Relaxed structures from a DFT study of P on O's site in Ta2O5 (C2/c)

They can include metastable forms and reference structures, such as a clean host or a free molecule. Learned potentials proposed many of the starting structures, and made any amorphous part.

A periodic cell (O49PTa20, charge -1), relaxed in r2SCAN:
70
Lattice="6.4114 -7.3006 0.0282 -7.7548 -2.4335 5.341 -5.068 -7.3006 -5.3974" pbc="T T T"
Ta -0.791 -13.368 -4.122
P -5.404 -7.457 -4.06
Ta -3.631 -10.986 -3.957
Ta -3.6 -6.066 -3.946
O -1.784 -10.077 -3.387
O -1.911 -14.893 -3.348
O 2.117 -11.889 -2.813
O -4.274 -9.598 -2.73
O -7.16 -9.924 -2.643
O -0.738 -12.414 -2.537
O -0.731 -7.563 -2.542
O -3.25 -11.871 -2.025
O 3.126 -9.363 -1.989
O -3.207 -6.951 -1.981
Ta -7.863 -8.48 -1.458
O -6.08 -12.636 -1.366
Ta -1.437 -10.927 -1.439
Ta -1.419 -6.06 -1.418
Ta -4.311 -13.376 -1.277
Ta 2.12 -10.898 -1.254
O 0.339 -10.21 -1.349
Ta -4.311 -8.44 -1.29
Ta 2.095 -6.047 -1.279
O 0.335 -5.303 -1.333
O -6.103 -7.777 -1.22
O -2.472 -14.256 -0.677
O -8.86 -11.838 -0.732
O -2.447 -9.371 -0.694
O 3.884 -6.937 -0.713
O -2.487 -4.55 -0.699
O -4.987 -14.861 -0.172
O 1.412 -7.562 -0.157
O -4.98 -5.113 -0.163
O -4.94 -9.969 -0.148
O 1.414 -2.633 -0.081
O -1.48 -2.288 0.024
O -7.853 -14.328 0.105
O -1.441 -11.881 0.134
O -7.809 -9.49 0.076
O -1.417 -7.016 0.16
O -10.248 -10.045 0.608
O -3.956 -12.507 0.671
O -3.944 -7.627 0.658
O 2.397 -5.205 0.658
O -3.967 -2.771 0.665
Ta -8.522 -10.956 1.226
Ta -2.102 -8.54 1.237
Ta -8.531 -6.075 1.24
Ta -2.123 -3.685 1.241
O -6.735 -11.676 1.296
O -0.34 -9.243 1.322
O -6.75 -6.783 1.335
O -0.347 -4.38 1.346
Ta -4.973 -10.952 1.398
Ta 1.441 -8.504 1.423
Ta -4.978 -6.09 1.395
O -3.14 -10.06 2.001
O -9.475 -7.631 1.994
O -3.126 -5.213 1.99
O -5.676 -9.453 2.498
O -5.605 -4.611 2.542
O 0.689 -7.042 2.558
O -2.116 -7.567 2.812
O -8.541 -5.081 2.776
O -4.623 -6.956 3.341
O -4.618 -2.087 3.348
O -0.966 -10.221 3.875
Ta -2.775 -6.07 3.928
Ta -2.767 -10.863 3.952
Ta -5.62 -3.613 4.098

A periodic cell (O49PTa20, charge +1), relaxed in r2SCAN:
70
Lattice="6.4114 -7.3006 0.0282 -7.7548 -2.4335 5.341 -5.068 -7.3006 -5.3974" pbc="T T T"
P -5.275 -7.463 -4.484
Ta -0.881 -13.357 -4.141
Ta -3.648 -10.968 -3.948
Ta -3.445 -5.94 -3.939
O -1.875 -14.929 -3.375
O -1.758 -10.078 -3.396
O 2.073 -11.932 -2.813
O -4.242 -9.535 -2.765
O -7.189 -9.969 -2.619
O -0.707 -12.464 -2.549
O -0.73 -7.561 -2.523
O -3.23 -11.843 -2.038
O 3.103 -9.418 -2.017
O -3.236 -6.947 -2.013
Ta -1.426 -10.904 -1.474
Ta -7.845 -8.483 -1.469
O -6.049 -7.758 -1.48
O -6.073 -12.645 -1.369
O 0.346 -10.204 -1.358
Ta -1.412 -6.079 -1.382
Ta -4.288 -13.346 -1.306
Ta -4.282 -8.454 -1.264
Ta 2.085 -6.07 -1.294
O 0.329 -5.317 -1.309
Ta 2.083 -10.961 -1.206
O -8.901 -11.796 -0.75
O -2.442 -14.235 -0.687
O -2.421 -9.381 -0.679
O 3.869 -6.956 -0.741
O -2.498 -4.57 -0.692
O -4.936 -14.848 -0.19
O -4.967 -9.973 -0.183
O -5.011 -5.14 -0.15
O 1.399 -7.58 -0.149
O 1.432 -2.671 -0.097
O -1.556 -2.281 0.027
O -7.885 -14.313 0.109
O -1.397 -11.868 0.107
O -7.77 -9.455 0.084
O -1.415 -7.034 0.19
O -10.223 -10.013 0.628
O -3.934 -12.495 0.668
O -3.965 -7.628 0.666
O 2.424 -5.222 0.664
O -3.997 -2.796 0.662
Ta -8.515 -10.932 1.237
Ta -8.477 -6.022 1.192
O -6.747 -11.697 1.258
Ta -2.103 -8.55 1.259
O -6.741 -6.802 1.317
Ta -2.137 -3.7 1.259
Ta -5.005 -10.96 1.357
Ta 1.429 -8.519 1.429
Ta -4.977 -6.1 1.435
O -0.351 -4.373 1.351
O -0.358 -9.275 1.451
O -3.153 -10.067 1.987
O -9.43 -7.589 2.01
O -3.162 -5.214 2.006
O -5.686 -9.478 2.485
O 0.726 -7.018 2.54
O -5.678 -4.561 2.563
O -2.138 -7.574 2.838
O -8.431 -5.007 2.754
O -4.651 -6.947 3.35
O -4.631 -2.072 3.374
Ta -2.929 -10.969 3.884
Ta -2.766 -6.079 3.93
Ta -5.575 -3.632 4.142
O -7.535 -2.859 4.54

A periodic cell (O49PTa20, charge +3), relaxed in r2SCAN:
70
Lattice="6.4114 -7.3006 0.0282 -7.7548 -2.4335 5.341 -5.068 -7.3006 -5.3974" pbc="T T T"
Ta -0.941 -13.393 -4.073
P -5.371 -8.033 -4.077
Ta -3.625 -10.985 -3.972
Ta -3.475 -6.064 -3.985
O -1.902 -14.93 -3.329
O -1.886 -10.037 -3.329
O -4.644 -9.096 -3.055
O 2.039 -12.026 -2.827
O -7.193 -9.943 -2.623
O -0.826 -12.46 -2.516
O -0.747 -7.577 -2.532
O -3.355 -11.745 -2.03
O 3.138 -9.416 -2.023
O -3.278 -6.98 -2.017
Ta -1.454 -10.885 -1.425
O 0.343 -10.261 -1.357
Ta -7.861 -8.516 -1.43
Ta -1.402 -6.07 -1.43
Ta -4.306 -13.373 -1.306
O -6.086 -12.7 -1.33
Ta 2.117 -10.974 -1.282
O -6.077 -7.748 -1.302
Ta 2.114 -6.131 -1.319
O 0.354 -5.369 -1.35
Ta -4.31 -8.409 -1.102
O -2.483 -14.257 -0.68
O -8.854 -11.899 -0.688
O -2.474 -9.358 -0.699
O 3.928 -6.992 -0.67
O -2.385 -4.44 -0.704
O -4.987 -14.932 -0.201
O -4.953 -10.055 -0.249
O 1.43 -7.578 -0.156
O -4.894 -5.111 -0.106
O 1.45 -2.649 -0.095
O -7.777 -9.493 0.115
O -7.755 -14.493 0.18
O -1.466 -11.866 0.154
O -1.448 -6.994 0.167
O -1.076 -1.757 0.318
O -10.211 -10.062 0.584
O -3.851 -2.729 0.613
O -3.963 -12.547 0.67
O -3.977 -7.641 0.682
O 2.411 -5.217 0.703
Ta -8.51 -10.971 1.228
Ta -8.511 -6.066 1.186
O -6.747 -11.751 1.293
Ta -5.014 -11.017 1.343
O -0.327 -9.278 1.32
Ta -2.05 -8.504 1.258
O -6.75 -6.804 1.306
O -0.356 -4.275 1.339
Ta -2.198 -3.748 1.29
Ta 1.437 -8.534 1.419
Ta -5.014 -6.075 1.476
O -9.522 -7.687 1.937
O -3.119 -10.076 1.974
O -3.087 -5.222 2.057
O -5.647 -9.493 2.446
O 0.725 -7.03 2.527
O -5.617 -4.59 2.547
O -2.114 -7.584 2.836
O -8.547 -5.2 2.838
O -4.613 -6.982 3.369
O -4.618 -2.091 3.353
Ta -2.804 -10.894 3.757
O -1.017 -10.218 3.904
Ta -2.774 -6.137 4.033
Ta -5.64 -3.589 4.111

A periodic cell (O49PTa20, atomic moments summing to 0.6 μB), relaxed in r2SCAN:
70
Lattice="6.4114 -7.3006 0.0282 -7.7548 -2.4335 5.341 -5.068 -7.3006 -5.3974" pbc="T T T"
Ta -0.873 -13.314 -4.112
P -5.401 -7.457 -4.07
Ta -3.645 -10.958 -3.951
Ta -3.519 -6.008 -3.961
O -1.906 -14.887 -3.354
O -1.775 -10.077 -3.382
O 2.115 -11.9 -2.82
O -4.262 -9.56 -2.726
O -7.164 -9.929 -2.65
O -0.736 -12.43 -2.518
O -0.736 -7.567 -2.542
O -3.245 -11.854 -2.025
O 3.117 -9.387 -2.008
O -3.224 -6.958 -1.983
Ta -7.856 -8.487 -1.468
O -6.079 -12.642 -1.362
Ta -1.435 -10.904 -1.432
O -6.067 -7.767 -1.36
Ta -1.419 -6.078 -1.403
Ta -4.301 -13.359 -1.298
O 0.343 -10.213 -1.349
Ta 2.097 -6.063 -1.291
O 0.335 -5.323 -1.336
Ta 2.115 -10.917 -1.244
Ta -4.283 -8.457 -1.236
O -2.472 -14.257 -0.687
O -8.875 -11.827 -0.732
O -2.434 -9.372 -0.673
O 3.897 -6.947 -0.711
O -2.483 -4.557 -0.698
O -4.988 -14.874 -0.195
O 1.413 -7.568 -0.159
O -4.98 -5.123 -0.158
O -4.954 -9.978 -0.148
O 1.416 -2.625 -0.078
O -1.491 -2.275 0.016
O -7.866 -14.323 0.118
O -1.43 -11.881 0.128
O -7.79 -9.475 0.074
O -1.415 -7.026 0.177
O -10.244 -10.027 0.605
O -3.953 -12.519 0.663
O -3.946 -7.631 0.68
O 2.389 -5.201 0.659
O -3.97 -2.775 0.658
Ta -8.521 -10.954 1.222
Ta -8.508 -6.074 1.213
Ta -2.124 -3.684 1.234
O -6.745 -11.691 1.284
Ta -2.093 -8.539 1.269
O -6.741 -6.803 1.31
Ta -4.985 -10.977 1.392
O -0.339 -9.257 1.362
Ta 1.44 -8.51 1.418
Ta -4.978 -6.086 1.411
O -0.347 -4.373 1.351
O -3.142 -10.07 1.987
O -9.47 -7.632 1.997
O -3.134 -5.207 2.001
O -5.674 -9.47 2.492
O 0.699 -7.033 2.547
O -5.639 -4.599 2.546
O -2.118 -7.567 2.838
O -8.518 -5.086 2.756
O -4.629 -6.953 3.349
O -4.612 -2.083 3.348
Ta -2.802 -10.897 3.91
Ta -2.779 -6.059 3.933
O -1.009 -10.209 4.008
Ta -5.627 -3.604 4.099

A periodic cell (O49PTa20, charge +2, atomic moments summing to 0.6 μB), relaxed in r2SCAN:
70
Lattice="6.4114 -7.3006 0.0282 -7.7548 -2.4335 5.341 -5.068 -7.3006 -5.3974" pbc="T T T"
P -5.25 -7.357 -4.597
Ta -1.003 -13.334 -4.139
Ta -3.688 -10.923 -3.941
Ta -3.317 -5.917 -3.919
O -1.847 -14.949 -3.381
O -1.778 -10.067 -3.397
O 2.066 -11.975 -2.822
O -4.293 -9.433 -2.846
O -0.748 -12.458 -2.555
O -7.199 -9.979 -2.594
O -0.727 -7.56 -2.506
O -3.264 -11.808 -2.038
O 3.096 -9.438 -2.016
O -3.22 -6.937 -2.008
Ta -1.435 -10.882 -1.489
Ta -7.842 -8.486 -1.455
O -6.055 -7.746 -1.47
O -6.069 -12.671 -1.361
O 0.344 -10.208 -1.375
Ta -4.275 -13.349 -1.304
Ta -4.29 -8.431 -1.266
Ta -1.397 -6.079 -1.337
Ta 2.073 -6.092 -1.326
O 0.331 -5.311 -1.297
Ta 2.064 -11.003 -1.215
O 3.837 -6.968 -0.751
O -2.433 -14.226 -0.68
O -8.893 -11.822 -0.741
O -2.435 -9.37 -0.695
O -2.482 -4.554 -0.686
O -4.926 -14.857 -0.17
O -4.965 -9.986 -0.226
O -5.004 -5.159 -0.151
O 1.395 -7.581 -0.144
O 1.407 -2.669 -0.117
O -7.841 -14.384 0.116
O -1.386 -11.841 0.107
O -7.78 -9.458 0.1
O -1.537 -2.215 0.096
O -1.407 -7.036 0.224
O -10.225 -10.03 0.638
O -3.923 -12.499 0.671
O -3.961 -7.638 0.664
O 2.39 -5.205 0.664
O -3.998 -2.807 0.656
Ta -8.437 -5.979 1.185
O -6.742 -11.717 1.254
Ta -5.003 -10.964 1.321
Ta -8.494 -10.935 1.259
Ta -2.111 -8.568 1.261
O -6.727 -6.801 1.324
Ta -2.154 -3.691 1.272
O -0.363 -9.293 1.437
Ta 1.411 -8.541 1.422
O -0.367 -4.366 1.358
Ta -4.961 -6.108 1.45
O -3.167 -10.078 1.984
O -9.38 -7.576 2.02
O -3.15 -5.227 2.022
O -5.701 -9.488 2.452
O 0.755 -7.03 2.547
O -5.662 -4.562 2.553
O -2.132 -7.599 2.846
O -8.42 -5.001 2.775
O -4.644 -6.963 3.357
O -4.633 -2.074 3.377
Ta -2.986 -11.005 3.882
Ta -2.75 -6.114 3.942
Ta -5.532 -3.657 4.14
O -7.547 -2.838 4.544

A periodic cell (O49PTa20, charge +5), relaxed in r2SCAN:
70
Lattice="6.4114 -7.3006 0.0282 -7.7548 -2.4335 5.341 -5.068 -7.3006 -5.3974" pbc="T T T"
Ta -0.961 -13.335 -4.104
Ta -3.65 -10.976 -3.982
Ta -3.314 -5.951 -3.909
P -5.933 -8.609 -3.738
O -1.901 -10.03 -3.355
O -1.886 -14.89 -3.344
O -4.545 -9.19 -3.128
O -6.947 -9.633 -2.904
O 2.009 -12.024 -2.82
O -0.744 -7.576 -2.556
O -0.81 -12.44 -2.524
O -3.338 -11.749 -2.039
O 3.149 -9.428 -2.017
O -3.258 -6.956 -2.023
Ta -1.477 -10.871 -1.465
O -6.108 -12.657 -1.354
O 0.315 -10.208 -1.4
Ta -7.944 -8.436 -1.385
O -6.065 -7.801 -1.415
Ta -1.331 -6.136 -1.413
Ta -4.349 -13.344 -1.301
Ta 2.054 -10.936 -1.298
Ta 2.127 -6.133 -1.325
O 0.383 -5.353 -1.332
Ta -4.277 -8.373 -1.079
O -2.441 -14.208 -0.662
O -8.876 -11.886 -0.67
O -2.476 -9.338 -0.707
O -2.375 -4.491 -0.71
O 3.947 -7.003 -0.647
O -4.94 -14.871 -0.153
O -4.958 -10.023 -0.241
O 1.438 -7.579 -0.153
O 1.453 -2.729 -0.158
O -4.89 -5.092 -0.106
O -7.839 -9.495 0.1
O -7.71 -14.49 0.171
O -1.413 -11.782 0.165
O -1.405 -7.003 0.199
O -1.199 -2.037 0.265
O -10.374 -10.067 0.631
O -3.864 -2.755 0.618
O -3.934 -12.511 0.662
O -3.967 -7.618 0.669
O 2.453 -5.213 0.709
Ta -2.217 -3.867 1.123
Ta -8.512 -11.002 1.201
Ta -8.457 -5.937 1.183
O -6.761 -11.739 1.29
Ta -5.014 -11 1.337
Ta -2.034 -8.52 1.272
O -6.75 -6.807 1.266
O -0.315 -9.286 1.367
Ta 1.447 -8.537 1.416
O -0.377 -4.327 1.377
Ta -5.037 -6.052 1.478
O -3.113 -10.077 1.99
O -9.463 -7.609 1.959
O -3.109 -5.19 2.092
O -5.64 -9.49 2.445
O -5.662 -4.571 2.533
O 0.751 -7.067 2.572
O -2.111 -7.575 2.837
O -8.492 -5.157 2.858
O -4.502 -2.15 3.344
O -4.609 -6.975 3.364
Ta -2.794 -10.871 3.771
Ta -2.78 -6.144 4.025
O -1.026 -10.208 4.065
Ta -5.655 -3.621 4.129

A periodic cell (O49PTa20, charge +4, atomic moments summing to 0.6 μB), relaxed in r2SCAN:
70
Lattice="6.4114 -7.3006 0.0282 -7.7548 -2.4335 5.341 -5.068 -7.3006 -5.3974" pbc="T T T"
Ta -0.687 -13.47 -4.053
Ta -3.57 -11.073 -4.019
Ta -3.462 -5.985 -3.945
P -5.939 -8.643 -3.733
O -1.895 -10.046 -3.359
O -1.917 -14.888 -3.314
O -4.554 -9.169 -3.129
O -6.951 -9.65 -2.9
O 2.053 -11.946 -2.795
O -0.747 -7.57 -2.567
O -0.782 -12.465 -2.521
O -3.336 -11.754 -2.043
O 3.156 -9.398 -2.002
O -3.27 -6.952 -2.011
Ta -1.472 -10.91 -1.462
Ta -1.353 -6.117 -1.465
O -6.118 -12.631 -1.364
O 0.304 -10.205 -1.381
Ta -7.956 -8.43 -1.392
O -6.076 -7.796 -1.4
Ta -4.369 -13.322 -1.309
Ta 2.062 -10.897 -1.263
Ta 2.152 -6.111 -1.257
O 0.388 -5.371 -1.334
Ta -4.276 -8.38 -1.099
O -2.474 -14.22 -0.659
O -8.874 -11.855 -0.687
O -2.48 -9.352 -0.712
O -2.372 -4.476 -0.706
O 3.996 -7.004 -0.617
O -4.977 -14.855 -0.169
O -4.967 -10.015 -0.224
O 1.451 -7.591 -0.152
O 1.471 -2.735 -0.156
O -4.902 -5.088 -0.11
O -7.848 -9.494 0.098
O -7.777 -14.418 0.158
O -1.45 -11.821 0.161
O -1.426 -6.993 0.158
O -1.176 -2.043 0.257
O -10.386 -10.057 0.631
O -3.85 -2.754 0.638
O -3.96 -12.502 0.669
O -3.981 -7.619 0.656
O 2.523 -5.237 0.696
Ta -2.181 -3.876 1.124
Ta -8.531 -10.999 1.194
Ta -2.013 -8.506 1.244
Ta -8.517 -5.985 1.203
O -6.77 -11.714 1.303
O -6.779 -6.803 1.263
Ta -5.024 -10.975 1.362
O -0.305 -9.265 1.368
Ta 1.481 -8.513 1.436
O -0.344 -4.344 1.361
Ta -5.059 -6.059 1.463
O -3.094 -10.071 1.989
O -9.54 -7.617 1.964
O -3.118 -5.189 2.059
O -5.603 -9.476 2.494
O -5.666 -4.575 2.526
O 0.714 -7.049 2.57
O -2.113 -7.567 2.817
O -8.496 -5.164 2.859
O -4.616 -6.964 3.345
O -4.513 -2.149 3.357
Ta -2.778 -10.857 3.761
O -1.011 -10.203 4.05
Ta -2.798 -6.141 4.01
Ta -5.65 -3.641 4.133

A periodic cell (O49PTa20, charge +7), relaxed in r2SCAN:
70
Lattice="6.4114 -7.3006 0.0282 -7.7548 -2.4335 5.341 -5.068 -7.3006 -5.3974" pbc="T T T"
O 0.917 -13.578 -4.615
Ta -1.074 -13.541 -4.093
Ta -3.7 -10.865 -3.965
Ta -3.386 -6.029 -3.637
O -1.817 -10.049 -3.357
O -1.858 -15.01 -3.31
O -4.351 -9.398 -2.891
O 2.073 -11.853 -2.842
O -0.676 -12.449 -2.639
O -7.248 -10.051 -2.493
O -0.84 -7.512 -2.383
O -3.278 -11.799 -2.092
O 3.091 -9.391 -1.99
O -3.369 -6.929 -1.968
Ta -1.346 -10.977 -1.577
O -6.18 -7.754 -1.454
Ta -7.948 -8.566 -1.378
Ta -4.234 -13.264 -1.338
O -6.11 -12.713 -1.272
O 0.337 -10.177 -1.31
Ta -4.485 -8.51 -1.27
Ta 2.136 -6.085 -1.296
Ta 2.055 -11.006 -1.161
Ta -1.331 -6.006 -1.205
O 0.395 -5.288 -1.237
O -2.552 -14.251 -0.664
O -8.879 -11.814 -0.666
O -2.448 -9.402 -0.726
O 3.953 -6.925 -0.653
O -2.448 -4.465 -0.67
O -5.003 -15.08 -0.339
O -5.021 -10.036 -0.212
O -5.006 -5.189 -0.17
O 1.351 -2.646 -0.181
O 1.474 -7.514 -0.091
O -1.466 -11.871 0.079
O -7.891 -9.429 0.23
O -1.407 -1.987 0.192
O -1.461 -6.975 0.355
O -4.015 -12.553 0.68
O -10.41 -10.052 0.69
O -3.985 -7.685 0.665
O 2.601 -5.103 0.663
O -3.98 -2.766 0.668
Ta -2.209 -8.704 0.974
Ta -8.518 -5.98 1.157
Ta -2.074 -3.468 1.206
O -6.843 -11.696 1.333
O -6.8 -6.842 1.291
O -0.359 -4.332 1.337
Ta -5.107 -11.009 1.367
Ta -8.581 -10.867 1.374
O -0.449 -9.245 1.415
Ta 1.321 -8.554 1.434
Ta -5.065 -6.176 1.403
O -3.027 -5.225 1.938
O -3.171 -10.038 2.029
O -9.515 -7.605 2.024
O -5.68 -9.473 2.489
O -5.57 -4.625 2.543
O 0.739 -7.018 2.553
O -8.428 -5.056 2.797
O -4.493 -6.955 3.328
O -4.677 -2.083 3.368
O -2.049 -7.729 3.634
Ta -2.835 -5.776 3.677
Ta -2.991 -11.055 3.822
O -1.016 -9.94 4.081
Ta -5.573 -3.693 4.121
P -1.224 -8.505 4.642

A periodic cell (O49PTa20, charge +6, atomic moments summing to 0.6 μB), relaxed in r2SCAN:
70
Lattice="6.4114 -7.3006 0.0282 -7.7548 -2.4335 5.341 -5.068 -7.3006 -5.3974" pbc="T T T"
Ta -1.038 -13.261 -4.16
Ta -3.697 -10.948 -3.963
Ta -3.3 -5.942 -3.925
O -1.68 -14.992 -3.415
O -1.897 -10.033 -3.361
P -6.036 -8.717 -3.444
O -4.555 -9.25 -3.086
O 2 -12.032 -2.848
O -7.003 -9.851 -2.784
O -0.837 -12.464 -2.515
O -0.747 -7.586 -2.55
O -3.353 -11.732 -2.047
O 3.14 -9.424 -2.009
O -3.261 -6.963 -2.041
O -6.06 -7.908 -1.818
Ta -1.454 -10.908 -1.485
O -6.093 -12.67 -1.385
O 0.315 -10.213 -1.41
Ta -8.02 -8.471 -1.361
Ta -1.336 -6.148 -1.411
Ta 2.108 -6.119 -1.362
O 0.37 -5.348 -1.35
Ta -4.331 -13.343 -1.303
Ta 2.056 -10.952 -1.322
Ta -4.186 -8.406 -1.055
O -2.414 -14.196 -0.655
O -8.866 -11.873 -0.68
O -2.49 -9.337 -0.732
O -2.385 -4.495 -0.748
O 3.942 -6.966 -0.647
O -4.923 -14.881 -0.183
O -4.989 -9.993 -0.232
O 1.458 -7.573 -0.166
O 1.44 -2.724 -0.162
O -4.889 -5.105 -0.123
O -7.811 -9.47 0.133
O -7.701 -14.469 0.182
O -1.425 -11.751 0.183
O -1.433 -7.019 0.201
O -1.254 -1.938 0.431
O -3.927 -12.508 0.648
O -10.357 -10.066 0.626
O -3.866 -2.779 0.615
O -3.99 -7.622 0.664
O 2.403 -5.198 0.699
Ta -2.24 -3.914 1.101
Ta -8.509 -11.012 1.212
O -6.756 -6.801 1.229
Ta -8.458 -5.909 1.211
O -6.751 -11.74 1.284
Ta -5.008 -10.997 1.344
Ta -2.025 -8.535 1.314
O -0.387 -4.349 1.321
O -0.291 -9.268 1.369
Ta 1.47 -8.545 1.385
Ta -5.052 -6.036 1.48
O -3.107 -10.082 2.034
O -9.456 -7.6 1.952
O -3.114 -5.233 2.08
O -5.653 -9.482 2.42
O -5.66 -4.547 2.526
O 0.903 -7.048 2.551
O -2.093 -7.583 2.857
O -8.499 -5.154 2.9
O -4.611 -6.969 3.36
O -4.519 -2.116 3.359
Ta -2.806 -10.882 3.848
Ta -2.775 -6.123 4.021
O -1.04 -10.207 4.09
Ta -5.681 -3.635 4.151

A periodic cell (O49PTa20, charge -1), relaxed in r2SCAN:
70
Lattice="6.4114 -7.3006 0.0282 -7.7548 -2.4335 5.341 -5.068 -7.3006 -5.3974" pbc="T T T"
Ta -0.797 -13.389 -4.105
O -5.392 -6.734 -3.989
Ta -3.603 -6.051 -3.986
Ta -3.66 -10.898 -3.879
O -1.794 -14.969 -3.4
O -1.777 -10.052 -3.364
O 2.258 -11.731 -2.993
O -4.259 -9.407 -2.767
O -0.846 -12.399 -2.564
O -7.288 -10.084 -2.601
O -0.691 -7.554 -2.544
O -3.166 -6.959 -2.099
O -3.287 -11.789 -1.993
O 3.178 -9.315 -2.015
Ta -7.942 -8.556 -1.48
O -6.171 -7.986 -1.506
O -6.057 -12.655 -1.363
Ta -1.454 -10.873 -1.408
O 0.331 -10.172 -1.369
Ta -1.406 -6.053 -1.442
Ta -4.283 -13.356 -1.279
Ta 2.121 -10.873 -1.332
O 0.356 -5.341 -1.292
Ta -4.315 -8.323 -1.195
Ta 2.124 -6.059 -1.212
O -2.439 -14.241 -0.696
O -8.857 -11.824 -0.721
O -2.439 -9.344 -0.685
P -5.233 -5.646 -0.686
O -2.439 -4.504 -0.745
O 3.969 -6.949 -0.636
O -4.938 -14.904 -0.236
O -4.942 -9.944 -0.163
O 1.441 -7.586 -0.143
O 1.433 -2.695 -0.103
O -7.826 -14.316 0.145
O -1.463 -11.871 0.148
O -7.866 -9.462 0.118
O -1.461 -7.015 0.138
O -1.462 -2.166 0.15
O -3.96 -12.496 0.648
O -10.347 -10.073 0.628
O -3.989 -2.818 0.612
O 2.442 -5.19 0.741
O -3.927 -7.782 0.805
Ta -8.509 -10.959 1.238
Ta -8.486 -6.109 1.236
Ta -2.139 -3.708 1.224
O -6.724 -11.64 1.298
O -0.313 -9.272 1.337
Ta -2.086 -8.533 1.284
Ta -4.942 -10.93 1.38
Ta 1.441 -8.545 1.423
O -0.343 -4.355 1.372
O -6.796 -6.881 1.474
Ta -4.962 -6.164 1.479
O -9.497 -7.658 1.941
O -3.086 -10.082 1.997
O -3.129 -5.261 1.97
O -5.606 -9.445 2.546
O 0.796 -7.023 2.535
O -5.626 -4.623 2.537
O -8.517 -5.126 2.806
O -2.061 -7.566 2.853
O -4.671 -2.106 3.332
O -4.572 -6.988 3.473
Ta -2.781 -10.936 3.946
O -1 -10.22 4.044
Ta -2.769 -6.071 3.967
Ta -5.657 -3.661 4.114

A periodic cell (O49PTa20, charge +1), relaxed in r2SCAN:
70
Lattice="6.4114 -7.3006 0.0282 -7.7548 -2.4335 5.341 -5.068 -7.3006 -5.3974" pbc="T T T"
Ta -0.775 -13.415 -4.136
O -5.398 -6.822 -4.067
Ta -3.698 -11.014 -3.97
Ta -3.649 -6.105 -3.973
O -1.786 -14.96 -3.379
O -1.759 -10.065 -3.4
O 2.162 -11.815 -2.928
O -4.269 -9.492 -2.84
O -0.773 -12.413 -2.598
O -7.224 -10.047 -2.597
O -0.786 -7.542 -2.535
O -3.243 -11.804 -2.014
O 3.167 -9.288 -2.03
O -3.303 -6.935 -2.031
Ta -1.444 -10.82 -1.593
O 0.313 -10.083 -1.472
Ta -7.866 -8.518 -1.496
O -6.088 -7.86 -1.454
Ta 2.107 -10.815 -1.376
Ta -1.457 -6.071 -1.415
Ta -4.262 -13.362 -1.28
O -6.035 -12.642 -1.331
Ta -4.302 -8.492 -1.298
O 0.305 -5.356 -1.276
Ta 2.07 -6.115 -1.191
O -2.405 -14.226 -0.694
O -8.836 -11.802 -0.689
O -2.439 -9.424 -0.672
O 3.95 -6.965 -0.65
O -2.654 -4.591 -0.7
P -5.707 -5.204 -0.295
O -4.907 -14.853 -0.168
O -4.964 -9.977 -0.189
O 1.426 -7.616 -0.138
O 1.434 -2.702 -0.096
O -0.911 -12.027 -0.007
O -7.815 -14.329 0.139
O -7.833 -9.431 0.118
O -1.437 -7.032 0.147
O -1.462 -2.239 0.086
O -3.797 -12.413 0.622
O -3.918 -7.662 0.648
O -3.972 -2.771 0.635
O -10.341 -10.065 0.668
O 2.438 -5.24 0.731
Ta -8.481 -10.916 1.209
Ta -8.531 -6.159 1.247
Ta -2.2 -3.706 1.236
O -6.701 -11.63 1.316
Ta -2.075 -8.523 1.283
O -0.394 -4.398 1.32
Ta -4.93 -10.904 1.394
O -0.324 -9.277 1.359
Ta 1.438 -8.56 1.461
O -6.797 -6.91 1.513
Ta -4.973 -6.318 1.623
O -3.105 -10.037 1.99
O -9.52 -7.622 1.985
O -3.177 -5.257 2.004
O -5.615 -9.399 2.501
O 0.785 -7.014 2.543
O -5.644 -4.686 2.636
O -8.505 -5.066 2.729
O -2.108 -7.54 2.837
O -4.627 -2.089 3.352
O -4.622 -6.98 3.54
Ta -2.751 -10.917 3.948
Ta -2.741 -6.041 3.993
O -0.99 -10.196 4.057
Ta -5.642 -3.647 4.12

A periodic cell (O49PTa20, charge +3), relaxed in r2SCAN:
70
Lattice="6.4114 -7.3006 0.0282 -7.7548 -2.4335 5.341 -5.068 -7.3006 -5.3974" pbc="T T T"
Ta -0.695 -13.423 -4.124
Ta -3.591 -10.934 -4.002
O -5.372 -6.839 -4.049
Ta -3.621 -6.04 -3.987
O -1.775 -14.904 -3.366
O -1.775 -10.075 -3.408
O -4.338 -9.442 -2.997
O 2.077 -11.967 -2.678
O -0.741 -12.433 -2.57
O -7.097 -9.89 -2.57
O -0.759 -7.524 -2.596
O -3.297 -11.804 -2.054
O -3.243 -6.979 -2.059
O 3.093 -9.329 -2.015
O -6.15 -12.653 -1.45
Ta -1.399 -10.96 -1.468
Ta -1.446 -6.048 -1.457
Ta -4.348 -13.337 -1.379
Ta -4.235 -8.523 -1.416
Ta -7.803 -8.408 -1.427
O -5.994 -7.736 -1.274
O 0.348 -5.372 -1.342
Ta 2.208 -10.855 -1.21
O 0.375 -10.323 -1.225
Ta 2.026 -6.2 -0.964
O -2.539 -14.216 -0.753
O -8.879 -11.812 -0.768
O -2.441 -9.404 -0.753
O 3.942 -6.97 -0.657
O -2.482 -4.523 -0.663
O -5.016 -14.796 -0.168
O 1.37 -7.726 -0.155
O 1.468 -2.732 -0.231
O -4.993 -9.927 -0.142
O -7.883 -14.34 0.052
O -1.453 -11.894 0.131
O -7.838 -9.455 0.087
O -1.386 -7.057 0.089
O -1.367 -2.12 0.082
O -3.843 -7.698 0.49
O -4.03 -12.474 0.613
O -10.372 -10.047 0.583
O 2.45 -5.255 0.702
O -3.841 -2.68 0.682
O -7.046 -6.996 1.136
Ta -8.514 -10.945 1.196
Ta -1.997 -8.567 1.168
Ta -8.679 -6.016 1.173
P -4.734 -5.061 1.2
Ta -1.964 -3.52 1.25
O -6.742 -11.637 1.349
O -0.28 -4.397 1.319
Ta -4.97 -10.964 1.38
O -0.282 -9.301 1.388
Ta 1.483 -8.587 1.56
Ta -5.335 -7.488 1.586
O -3.219 -5.015 1.91
O -3.135 -10.049 1.962
O -9.61 -7.598 1.969
O -5.587 -4.322 2.348
O -5.605 -9.278 2.486
O 0.721 -7.009 2.468
O -2.212 -7.52 2.689
O -8.546 -5.106 2.771
O -4.747 -7.012 3.362
O -4.571 -2.036 3.386
Ta -2.722 -10.862 3.873
Ta -2.828 -6.082 3.888
O -0.97 -10.173 4.006
Ta -5.613 -3.607 4.124
